Relaxed crystal structures

Na2LiNb2O6 (R-3), relaxed in r2SCAN:
{"group": "R-3", "cell": {"a": 5.245, "c": 16.465}, "sites": [["Li", "3b", 0, 0, 0.5], ["Na", "6c", 0, 0, 0.3396], ["Nb", "6c", 0, 0, 0.152], ["O", "18f", 0.3217, 0.0099, 0.2334]]}

SrNb2O6 (Pmm2), relaxed in r2SCAN:
{"group": "Pmm2", "cell": {"a": 3.925, "b": 7.956, "c": 3.978}, "sites": [["Sr", "1a", 0, 0, 0], ["Nb", "2h", 0.5, 0.2605, 0.5084], ["O", "1c", 0.5, 0, 0.4738], ["O", "1d", 0.5, 0.5, 0.4753], ["O", "2g", 0, 0.2328, 0.4749], ["O", "2h", 0.5, 0.2333, 0.9772]]}

SrNb2O6 (Pmm2), relaxed in HSE06:
{"group": "Pmm2", "cell": {"a": 3.908, "b": 7.917, "c": 3.974}, "sites": [["Sr", "1a", 0, 0, 0], ["Nb", "2h", 0.5, 0.2606, 0.5084], ["O", "1c", 0.5, 0, 0.4693], ["O", "1d", 0.5, 0.5, 0.473], ["O", "2g", 0, 0.2334, 0.4716], ["O", "2h", 0.5, 0.234, 0.9725]]}

SrNb2O6 (Pmm2), relaxed in r2SCAN:
{"group": "Pmm2", "cell": {"a": 5.633, "b": 3.941, "c": 5.654}, "sites": [["Sr", "1a", 0, 0, 0], ["Nb", "1d", 0.5, 0.5, 0.005], ["Nb", "1b", 0, 0.5, 0.5058], ["O", "1c", 0.5, 0, 0.9747], ["O", "1a", 0, 0, 0.4671], ["O", "2f", 0.2369, 0.5, 0.2118], ["O", "2f", 0.238, 0.5, 0.7381]]}

Nb2O5 (Cmmm), no spin, relaxed in r2SCAN:
{"group": "Cmmm", "cell": {"a": 13.089, "b": 3.83, "c": 3.858}, "sites": [["Nb", "4g", 0.1452, 0, 0], ["O", "2a", 0, 0, 0], ["O", "4g", 0.3154, 0, 0], ["O", "4h", 0.1498, 0, 0.5]]}
